Relaxed structures: In0.25Ga0.75As/Al0.75Ga0.25As0.75Sb0.25 on GaAs(001)

Each layer is strained to the substrate's lattice, and an alloy is one quasirandom cell.

Bulk Al0.75Ga0.25As0.75Sb0.25, strained in its (001) plane (12 Al, 12 As, 4 Ga and 4 Sb atoms), relaxed in r2SCAN+rVV10:
32
Lattice="7.9917 0 0 0 7.9917 0 0 0 11.813" pbc="T T T"
Ga 3.894 3.989 0.692
Ga 3.966 0.012 0.767
Al 0.121 3.89 0.754
Al 0.01 0.094 0.851
As 2.009 0.017 2.245
As 5.971 0.02 2.241
Sb 5.979 3.988 2.232
As 2.019 3.981 2.251
Al 2.006 6.002 3.647
Al 2.017 1.993 3.667
Al 5.975 1.908 3.788
Al 5.991 6.094 3.768
As 0.048 1.987 5.135
As 3.948 1.985 5.139
As 0.05 6.008 5.135
As 3.953 6.013 5.143
Al 3.903 3.982 6.542
Al 0.118 0.002 6.572
Ga 3.904 0.02 6.573
Al 0.101 3.996 6.562
As 2.014 0.02 8.09
Sb 5.989 0.009 8.103
As 2.017 3.972 8.09
Sb 5.982 3.976 8.102
Al 2.083 6.006 9.474
Al 2.009 1.98 9.566
Al 5.866 5.987 9.713
Ga 5.994 1.994 9.761
As 0.064 1.966 11.092
As 3.945 1.983 11.098
Sb 0.051 6.015 11.097
As 3.905 6.012 11.117

A superlattice of the two layers (18 Al, 43 As, 23 Ga, 7 In and 5 Sb atoms), relaxed in r2SCAN:
96
Lattice="7.9917 0 0 0 7.9917 0 0 0 35.3071" pbc="T T T"
Ga 7.939 3.994 0.629
In 7.967 0.004 0.675
Ga 4.037 4.004 0.663
Ga 4.02 7.984 0.708
As 1.982 4.001 1.975
As 2.085 7.989 2.122
As 5.996 3.992 2.167
As 5.912 0.007 2.261
Ga 5.981 5.977 3.635
In 2.004 2.04 3.664
Ga 5.977 2.017 3.67
In 2.001 5.953 3.671
As 4.082 2.013 5.206
As 7.897 2.003 5.189
As 4.104 5.977 5.174
As 7.875 5.989 5.163
Ga 4.045 4.011 6.592
Ga 7.934 4.01 6.596
Ga 4.045 7.975 6.589
Ga 7.939 7.977 6.591
As 2.007 4.079 7.928
As 1.998 7.904 7.948
As 5.991 0.002 8.082
As 5.976 3.995 8.062
In 2.021 2.008 9.486
Ga 5.976 2.015 9.485
Ga 2.02 5.976 9.461
Ga 5.983 5.979 9.476
As 7.984 5.905 10.853
As 4.019 5.99 10.935
As 4.109 1.996 11.034
As 7.884 2.092 10.95
Ga 4.045 4.017 12.414
Ga 7.934 4.023 12.409
Ga 4.072 7.967 12.407
In 7.919 7.968 12.413
As 1.992 4.002 13.729
As 2.099 7.99 13.773
As 5.987 4.023 13.943
As 5.898 7.974 14.038
In 2.017 2 15.369
Ga 5.968 2.023 15.408
In 2.015 5.998 15.377
Ga 5.968 5.976 15.446
As 4.072 2.004 16.947
As 7.91 1.978 16.897
As 7.917 6.015 16.912
As 4.064 5.991 16.96
Al 0.056 3.995 18.265
Ga 3.964 3.995 18.345
Ga 4.043 0.003 18.38
Al 7.956 0.001 18.355
As 1.992 7.991 19.743
As 1.983 3.999 19.759
Sb 6.022 4.001 19.885
As 6.012 7.99 19.864
Al 1.987 1.99 21.174
Al 2.002 6.004 21.191
Al 6.007 1.896 21.386
Al 5.999 6.099 21.402
As 0.073 1.983 22.716
As 3.928 1.986 22.664
As 0.075 6.01 22.721
As 3.932 6.015 22.716
Al 0.13 0.002 24.147
Ga 3.892 0.035 24.13
Al 0.111 3.994 24.137
Al 3.894 3.971 24.097
As 2.015 0.024 25.659
Sb 5.987 0.011 25.659
As 2.021 3.969 25.66
Sb 5.979 3.974 25.662
Al 2.078 6.008 27.032
Al 2.002 1.978 27.13
Ga 5.996 1.991 27.329
Al 5.869 5.989 27.276
As 3.934 1.972 28.649
As 0.072 1.965 28.665
Sb 0.057 6.014 28.669
As 3.896 6.022 28.665
Ga 3.876 3.989 30.026
Ga 3.946 0.012 30.145
Al 0.143 3.887 30.145
Al 0.028 0.095 30.243
Sb 5.953 3.984 31.544
As 5.962 0.023 31.586
As 2.049 3.976 31.644
As 2.014 0.02 31.678
Al 5.941 1.924 33.109
Al 2.05 2.011 33.105
Al 2.027 5.981 33.07
Al 5.969 6.079 33.074
As 7.98 2.075 34.431
As 7.981 5.921 34.432
As 4.013 6.015 34.544
As 4.009 1.977 34.586
